Relaxed structures from a DFT study of Sb on Ga's site in GaAl7N8 (Cm)

They can include metastable forms and reference structures, such as a clean host or a free molecule. Learned potentials proposed many of the starting structures, and made any amorphous part.

A periodic cell (Al28Ga3N32Sb, charge +2), relaxed in DD-RSH-CAM:
64
Lattice="-5.0094 -6.2314 -5.3961 5.0094 -6.2314 5.3961 -5.0098 -6.2314 5.3975" pbc="T T T"
Al -5.018 -7.8 -2.64
N -4.378 -9.349 -1.842
Al -2.485 -9.345 -1.803
N -4.413 -6.229 -1.812
Al -2.502 -6.231 -1.8
Al -2.484 -3.114 -1.802
N -6.947 -12.461 0.001
Al -5.014 -12.462 0.002
N -1.898 -9.353 0.001
N -6.96 -9.34 -0.004
Ga -5.008 -9.343 -0.01
Al -5.002 -6.231 0
N -1.95 -6.23 -0.003
N -1.899 -3.107 0.002
Al -7.436 -10.883 0.919
N -4.409 -10.939 0.918
Al -2.539 -10.854 0.932
N 0.63 -10.857 0.926
N -4.388 -7.757 0.911
Al -2.495 -7.784 0.898
N 0.622 -7.815 0.924
Al -2.495 -4.676 0.899
N 0.622 -4.643 0.924
N 0.632 -1.604 0.928
N -6.901 -14.018 2.707
Al -5.002 -14.008 2.709
N -1.895 -14.021 2.697
N -6.903 -10.905 2.707
Al -5.003 -10.915 2.709
N -1.895 -10.9 2.695
Al -5.019 -7.833 2.653
N -1.896 -7.797 2.695
Al 0.004 -7.795 2.694
N -1.896 -4.663 2.696
Al 0.004 -4.665 2.694
Al -0.008 -10.89 2.756
N -4.37 -6.229 3.534
Al 2.458 -6.229 3.535
N -4.415 -15.583 3.598
Al -2.508 -15.579 3.593
N -4.379 -12.461 3.562
Al -2.489 -12.46 3.602
N -4.416 -9.34 3.598
Al -2.509 -9.343 3.594
N 0.631 -9.342 3.554
Al -2.411 -6.23 3.565
N 0.578 -6.23 3.601
Al -5.015 -15.517 5.381
Ga -5.009 -12.461 5.396
N -1.895 -12.461 5.396
Al -5.016 -9.405 5.381
N -1.95 -9.351 5.392
Ga 0.002 -9.347 5.386
Sb -4.996 -6.232 5.397
N 3.05 -6.228 5.392
Al -2.496 -14.009 6.292
Al -2.497 -10.913 6.293
N 0.622 -10.934 6.304
Al -2.425 -7.808 6.315
N 0.603 -7.752 6.315
Al 2.474 -7.835 6.329
Al -0.008 -10.858 8.046
N -1.895 -14.011 8.099
N -1.893 -10.911 8.1

A periodic cell (Al28Ga3N32Sb, charge +1, net moment 1 μB), relaxed in DD-RSH-CAM:
64
Lattice="-5.0094 -6.2314 -5.3961 5.0094 -6.2314 5.3961 -5.0098 -6.2314 5.3975" pbc="T T T"
Al -5.006 -7.805 -2.652
Al -7.516 -9.35 -1.802
N -4.37 -9.356 -1.836
Al -2.476 -9.354 -1.795
N -4.414 -6.23 -1.808
Al -2.507 -6.23 -1.796
Al -2.476 -3.105 -1.795
Al -4.991 -12.461 0.009
N -2.17 -12.461 0.027
N -1.895 -9.359 0.011
N -6.962 -9.337 -0.005
Ga -5.017 -9.342 -0.015
Al -4.997 -6.23 -0.003
N -1.948 -6.23 0
N -1.895 -3.1 0.011
Al -7.438 -10.888 0.922
N -4.444 -10.918 0.937
Al -2.571 -10.861 0.938
N -4.387 -7.764 0.892
Al -2.494 -7.789 0.899
N 0.626 -7.815 0.917
Al -2.494 -4.671 0.899
N 0.625 -4.644 0.918
N 0.667 -10.833 0.96
N 0.666 -1.626 0.959
Al -4.997 -7.813 2.649
N -6.902 -14.019 2.721
Al -5.01 -14.015 2.722
N -1.894 -14.025 2.7
N -6.902 -10.904 2.721
Al -5.01 -10.908 2.722
N -1.894 -10.898 2.7
Al 0.004 -10.886 2.744
N -1.876 -7.811 2.686
Al 0.011 -7.799 2.688
Al 0.011 -4.66 2.688
N -1.876 -4.648 2.686
N -4.27 -6.23 3.407
N -4.413 -15.587 3.6
N -4.377 -12.461 3.562
Al -2.483 -12.461 3.598
N -4.413 -9.336 3.6
Al -2.507 -9.341 3.595
N 0.639 -9.335 3.561
Al -2.384 -6.23 3.553
N 0.555 -6.23 3.583
Al 2.44 -6.23 3.561
Al -5.001 -15.545 5.395
Ga -5.006 -12.461 5.397
N -1.892 -12.461 5.395
Al -5.001 -9.378 5.395
N -1.953 -9.354 5.392
Ga -0.008 -9.349 5.381
N -1.915 -6.23 5.395
Al -2.494 -14.01 6.295
Al -2.494 -10.912 6.295
N 0.623 -10.927 6.289
Al -2.429 -7.802 6.318
N 0.565 -7.773 6.333
Al 2.438 -7.83 6.335
Al 0.012 -10.879 8.045
N -1.889 -14.004 8.1
N -1.889 -10.918 8.1
Sb -0.025 -12.461 10.73

A periodic cell (Al28Ga3N32Sb), relaxed in DD-RSH-CAM:
64
Lattice="-5.0094 -6.2314 -5.3961 5.0094 -6.2314 5.3961 -5.0098 -6.2314 5.3975" pbc="T T T"
Al -4.981 -7.801 -2.685
N -4.369 -9.355 -1.841
Al -2.473 -9.367 -1.791
N -4.412 -6.23 -1.809
Al -2.506 -6.23 -1.791
Al -2.474 -3.092 -1.791
N -6.814 -12.461 0.004
Al -4.751 -12.461 0.007
N -1.889 -9.376 0.014
N -6.957 -9.316 -0.019
Ga -5.026 -9.306 -0.015
Al -5 -6.23 -0.008
N -1.941 -6.23 0.005
N -1.888 -3.082 0.014
Al -7.355 -10.904 0.91
Al -2.63 -10.883 0.919
Al -2.49 -7.796 0.897
N 0.627 -7.826 0.902
N -4.38 -7.737 0.904
Al -2.49 -4.663 0.897
N 0.627 -4.634 0.902
N -4.511 -10.823 0.992
N 0.761 -10.835 0.951
N 0.762 -1.625 0.951
N -6.904 -14.023 2.748
Al -5.024 -14.036 2.748
N -1.883 -14.018 2.674
N -6.904 -10.899 2.748
Al -5.025 -10.887 2.749
N -1.883 -10.904 2.674
Al 0.028 -10.891 2.711
Al -4.978 -7.788 2.674
N -1.89 -7.825 2.679
Al -0.012 -7.811 2.663
N -1.891 -4.635 2.679
Al -0.012 -4.649 2.663
N -4.23 -6.23 3.495
N 0.481 -6.23 3.467
N -4.409 -15.601 3.615
Al -2.505 -15.57 3.585
N -4.37 -12.461 3.558
Al -2.472 -12.461 3.578
Al -2.505 -9.352 3.586
N -4.409 -9.322 3.616
N 0.64 -9.336 3.555
Al -2.328 -6.23 3.59
Al 2.374 -6.23 3.559
Al -4.982 -15.576 5.404
Ga -4.999 -12.461 5.396
N -1.896 -12.461 5.387
N -1.948 -9.374 5.377
Ga -0.016 -9.385 5.381
Al -4.982 -9.347 5.405
N 2.27 -6.229 5.387
Al -2.493 -14.01 6.296
N 0.63 -10.954 6.301
Al -2.492 -10.912 6.296
Al -2.345 -7.787 6.307
Al 2.38 -7.807 6.315
N 0.499 -7.867 6.388
N -1.881 -13.993 8.1
N -1.881 -10.929 8.1
Al 0.031 -10.903 8.07
Sb -0.01 -12.462 10.778

A periodic cell (Al28Ga3N32Sb, charge -1, net moment 1 μB), relaxed in DD-RSH-CAM:
64
Lattice="-5.0094 -6.2314 -5.3961 5.0094 -6.2314 5.3961 -5.0098 -6.2314 5.3975" pbc="T T T"
Al -4.96 -7.785 -2.68
Al -2.464 -9.359 -1.786
Al -7.501 -9.332 -1.817
N -4.357 -9.348 -1.832
N -4.401 -6.219 -1.793
Al -2.497 -6.223 -1.787
Al -2.478 -3.098 -1.801
N -6.793 -12.45 0.006
Al -4.751 -12.448 0.006
N -1.885 -9.363 0.015
N -6.935 -9.309 -0.037
Ga -5.01 -9.3 -0.004
Al -4.995 -6.227 0.003
N -1.939 -6.23 0.011
N -1.913 -3.108 0.012
Al -7.383 -10.89 0.911
Al -2.592 -10.886 0.912
Al -2.493 -7.793 0.906
N 0.62 -7.806 0.884
N -4.383 -7.733 0.924
Al -2.495 -4.669 0.9
N 0.625 -4.609 0.885
N -4.483 -10.818 0.99
N 0.799 -10.758 0.992
N 0.802 -1.646 1.004
N -1.87 -14.01 2.663
Al -5.004 -10.881 2.742
N -1.872 -10.898 2.677
Al 0.048 -10.887 2.679
Al -4.991 -7.769 2.72
N -1.877 -7.816 2.682
Al 0 -7.808 2.653
N -1.869 -4.622 2.672
Al 0.004 -4.632 2.652
N -6.88 -14.015 2.76
Al -5.007 -14.027 2.753
N -6.879 -10.902 2.752
N -4.195 -6.195 3.445
N 0.489 -6.22 3.457
Al 2.379 -6.241 3.542
N -4.394 -15.587 3.612
N -4.356 -12.454 3.557
Al -2.459 -12.452 3.57
N -4.383 -9.329 3.606
Al -2.49 -9.348 3.585
N 0.639 -9.327 3.565
Al -2.321 -6.213 3.592
Sb 4.872 -6.378 5.292
Al -4.965 -15.602 5.417
N -1.893 -12.453 5.382
Ga -4.995 -12.443 5.393
N -1.935 -9.363 5.38
Ga -0.007 -9.376 5.381
Al -4.994 -9.288 5.389
N 2.268 -6.228 5.374
Al -2.502 -14.014 6.274
Al -2.496 -10.899 6.289
N 0.625 -10.944 6.303
Al -2.338 -7.773 6.317
Al 2.389 -7.814 6.298
N 0.509 -7.856 6.39
N -1.906 -14.005 8.065
N -1.877 -10.924 8.097
Al 0.045 -10.893 8.079

A periodic cell (Al28Ga3N32Sb, charge -2), relaxed in DD-RSH-CAM:
64
Lattice="-5.0094 -6.2314 -5.3961 5.0094 -6.2314 5.3961 -5.0098 -6.2314 5.3975" pbc="T T T"
Al -4.966 -7.793 -2.686
Al -7.507 -9.351 -1.825
N -4.362 -9.362 -1.833
Al -2.475 -9.378 -1.785
N -4.414 -6.233 -1.78
Al -2.51 -6.24 -1.785
Al -2.518 -3.131 -1.818
N -6.916 -9.319 -0.065
N -6.812 -12.456 0.012
N -1.899 -9.379 0.014
Ga -5.005 -9.321 -0.002
Al -5.017 -6.251 0.016
N -1.967 -6.255 0.015
Ga -0.012 -6.203 -0.011
N -1.963 -3.161 0.005
Al -7.402 -10.876 0.929
Al -2.562 -10.923 0.9
N -4.401 -7.758 0.934
Al -2.512 -7.817 0.917
N 0.589 -7.777 0.867
Al -2.525 -4.699 0.905
N 0.601 -4.605 0.872
N -4.468 -10.849 0.981
N 0.796 -1.689 1.029
N 0.877 -10.553 1.125
Al -0.006 -7.827 2.646
Al -0.008 -4.64 2.64
N -1.881 -14.027 2.651
Al -4.995 -10.906 2.735
N -1.876 -10.922 2.678
Al 0.049 -10.885 2.679
N -1.882 -7.837 2.688
N -1.878 -4.639 2.668
N -6.887 -14.033 2.769
Al -5.017 -14.047 2.766
N -6.858 -10.933 2.772
Al -5.028 -7.793 2.758
N -4.195 -6.214 3.397
Al 2.357 -6.281 3.521
N 0.473 -6.229 3.452
N -4.401 -15.605 3.618
N -4.359 -12.477 3.555
Al -2.464 -12.472 3.569
N -4.375 -9.37 3.592
Al -2.496 -9.371 3.584
N 0.604 -9.324 3.615
Al -2.345 -6.228 3.595
Sb 4.763 -6.521 5.213
Al -4.968 -15.62 5.439
N -1.914 -12.471 5.382
N -1.954 -9.373 5.386
Ga -0.031 -9.387 5.408
Al -5.037 -9.261 5.363
N 2.259 -6.267 5.361
Al 0.236 -6.234 5.398
Al -2.538 -14.052 6.255
N 0.596 -10.963 6.314
Al -2.522 -10.911 6.284
Al 2.37 -7.859 6.286
Al -2.368 -7.779 6.324
N 0.495 -7.863 6.405
N -1.952 -14.045 8.032
N -1.897 -10.949 8.098
Al 0.031 -10.918 8.097

A periodic cell (Al28Ga3N32Sb, charge -3, net moment 1 μB), relaxed in DD-RSH-CAM:
64
Lattice="-5.0094 -6.2314 -5.3961 5.0094 -6.2314 5.3961 -5.0098 -6.2314 5.3975" pbc="T T T"
Al -4.973 -7.781 -2.727
Al -7.51 -9.362 -1.817
N -4.37 -9.356 -1.831
Al -2.485 -9.369 -1.799
N -4.413 -6.236 -1.777
Al -2.51 -6.244 -1.783
Al -2.518 -3.138 -1.819
N -6.914 -9.327 -0.061
N -6.783 -12.462 0.01
N -1.92 -9.363 0.012
Al 0.027 -9.427 0.028
Ga -5.005 -9.316 -0.006
N -1.97 -6.253 0.019
Al -5.017 -6.247 0.021
Ga -0.015 -6.213 -0.01
N -1.966 -3.169 0.005
Al -0.023 -3.002 -0.016
Al -7.389 -10.889 0.927
Al -2.57 -10.91 0.903
N -4.409 -7.757 0.933
Al -2.522 -7.809 0.924
N 0.585 -7.797 0.851
Al -2.533 -4.701 0.917
N 0.593 -4.614 0.857
N -4.479 -10.835 0.994
N 0.849 -1.748 1.043
N 0.897 -10.553 1.129
Al 0.011 -7.837 2.639
Al 0.007 -4.639 2.636
N -1.897 -14.039 2.679
Al -4.995 -10.895 2.746
N -1.893 -10.914 2.688
Al 0.039 -10.907 2.663
N -1.859 -7.85 2.679
N -1.86 -4.636 2.67
Al -5.003 -14.052 2.762
N -6.869 -14.025 2.773
N -6.855 -10.939 2.776
Al -5.024 -7.764 2.774
N -4.139 -6.237 3.355
N 0.485 -6.235 3.436
Al 2.393 -6.265 3.524
N -4.399 -15.612 3.616
N -4.359 -12.473 3.557
Al -2.468 -12.475 3.572
N -4.387 -9.35 3.604
Al -2.5 -9.358 3.588
N 0.61 -9.339 3.607
Al -2.334 -6.238 3.591
Sb 4.602 -6.411 5.264
N -1.917 -12.473 5.384
N -1.929 -9.377 5.369
Ga -0.012 -9.393 5.408
Al 0.24 -6.235 5.398
N 2.203 -6.246 5.362
Al -2.544 -14.062 6.251
N 0.59 -10.965 6.326
Al -2.531 -10.898 6.268
Al -2.362 -7.789 6.318
Al 2.41 -7.839 6.288
N 0.513 -7.871 6.405
N -1.954 -14.055 8.026
Al 0.019 -10.955 8.139
N -1.919 -10.925 8.062

A periodic cell (Al28Ga3N32Sb, charge -4), relaxed in DD-RSH-CAM:
64
Lattice="-5.0094 -6.2314 -5.3961 5.0094 -6.2314 5.3961 -5.0098 -6.2314 5.3975" pbc="T T T"
Al -4.977 -7.762 -2.769
Al -7.502 -9.36 -1.813
N -4.373 -9.347 -1.823
Al -2.495 -9.336 -1.822
N -4.404 -6.23 -1.785
Al -2.501 -6.23 -1.788
Al -2.497 -3.125 -1.822
N -6.903 -9.324 -0.057
Ga -4.996 -9.31 -0.015
N -1.941 -9.319 0.002
Al -5.005 -6.23 0.016
N -1.968 -6.231 0.017
N -1.943 -3.143 0.002
N 0.598 -7.818 0.831
N 0.599 -4.638 0.832
Al -7.362 -10.893 0.917
Al -2.564 -10.88 0.9
N -4.415 -7.754 0.912
Al -2.532 -7.778 0.928
Al -2.532 -4.683 0.928
N -4.475 -10.83 0.996
N 0.924 -10.57 1.108
N 0.923 -1.88 1.102
Al 0.033 -10.928 2.629
Al 0.037 -7.838 2.621
Al 0.036 -4.622 2.62
N -1.908 -14.033 2.701
N -1.908 -10.89 2.7
N -1.822 -7.854 2.663
N -1.822 -4.607 2.663
N -6.838 -13.998 2.773
Al -4.98 -14.045 2.75
N -6.838 -10.926 2.773
Al -4.981 -10.877 2.75
Al -4.996 -7.72 2.77
N -4.051 -6.231 3.205
N 0.504 -6.23 3.416
Al 2.428 -6.23 3.511
N -4.387 -15.604 3.604
N -4.35 -12.461 3.552
Al -2.463 -12.462 3.574
N -4.387 -9.319 3.604
Al -2.492 -9.332 3.584
N 0.635 -9.343 3.576
Al -2.309 -6.23 3.56
N -1.894 -9.368 5.34
N 2.192 -6.227 5.347
Sb 4.47 -6.236 5.337
Al -5 -15.697 5.398
Ga -5.022 -12.46 5.38
N -1.908 -12.461 5.382
Ga 0.014 -9.38 5.383
Al -5.002 -9.223 5.397
N -1.751 -6.229 5.393
Al 0.246 -6.229 5.385
Al -2.529 -14.056 6.246
Al -2.528 -10.868 6.246
N 0.594 -10.937 6.309
Al -2.351 -7.798 6.313
Al 2.448 -7.809 6.295
N 0.536 -7.859 6.392
N -1.933 -14.037 8.026
N -1.932 -10.886 8.027
Al 0.014 -10.973 8.167
